Relaxed crystal structures

Hg2S2O6 (R-3), relaxed in r2SCAN:
{"group": "R-3", "cell": {"a": 5.12, "c": 25.242}, "sites": [["Hg", "6c", 0, 0, 0.0507], ["S", "6c", 0, 0, 0.4569], ["O", "18f", 0.2768, 0.0009, 0.4425]]}

HgSiO3 (Pnma), relaxed in r2SCAN:
{"group": "Pnma", "cell": {"a": 4.88, "b": 10.364, "c": 5.611}, "sites": [["Hg", "4a", 0, 0, 0], ["Si", "4c", 0.6309, 0.25, 0.9156], ["O", "4c", 0.3075, 0.25, 0.8344], ["O", "8d", 0.6858, 0.1186, 0.0627]]}

Hg2SiO3(CO3) (Pmc21), relaxed in r2SCAN:
{"group": "Pmc2_1", "cell": {"a": 10.527, "b": 5.64, "c": 4.951}, "sites": [["Hg", "4c", 0.2599, 0.2726, 0.46], ["Si", "2a", 0, 0.1653, 0.7013], ["C", "2b", 0.5, 0.2464, 0.2969], ["O", "2a", 0, 0.0732, 0.3881], ["O", "4c", 0.13, 0.3131, 0.7549], ["O", "4c", 0.3935, 0.2203, 0.1617], ["O", "2b", 0.5, 0.2933, 0.5427]]}

HgSiO3 (Pnma), relaxed in r2SCAN:
{"group": "Pnma", "cell": {"a": 4.954, "b": 11.003, "c": 5.628}, "sites": [["Hg", "4a", 0, 0, 0], ["Si", "4c", 0.232, 0.25, 0.9143], ["O", "4c", 0.9168, 0.25, 0.8265], ["O", "8d", 0.2872, 0.1249, 0.0592]]}

Hg2GeSiO6 (Pmn21), relaxed in r2SCAN:
{"group": "Pmn2_1", "cell": {"a": 10.46, "b": 4.928, "c": 5.642}, "sites": [["Hg", "4b", 0.246, 0.7492, 0.99], ["Si", "2a", 0, 0.3737, 0.9093], ["Ge", "2a", 0, 0.8751, 0.5674], ["O", "2a", 0, 0.0476, 0.8435], ["O", "2a", 0, 0.5284, 0.6493], ["O", "4b", 0.1294, 0.4369, 0.0555], ["O", "4b", 0.1416, 0.9322, 0.4153]]}

BaSrHg2O4 (C2/m), relaxed in r2SCAN:
{"group": "C2/m", "cell": {"a": 13.017, "b": 3.962, "c": 6.922, "beta": 100.08}, "sites": [["Sr", "2a", 0, 0, 0], ["Ba", "2d", 0, 0.5, 0.5], ["Hg", "4i", 0.748, 0, 0.231], ["O", "4i", 0.5947, 0, 0.1839], ["O", "4i", 0.9013, 0, 0.2834]]}

BaSrHg2O4 (Pnnm), relaxed in r2SCAN:
{"group": "Pnnm", "cell": {"a": 6.916, "b": 12.81, "c": 3.964}, "sites": [["Sr", "2a", 0, 0, 0], ["Ba", "2c", 0, 0.5, 0], ["Hg", "4g", 0.6682, 0.2522, 0], ["O", "4g", 0.6537, 0.4054, 0], ["O", "4g", 0.6827, 0.0991, 0]]}
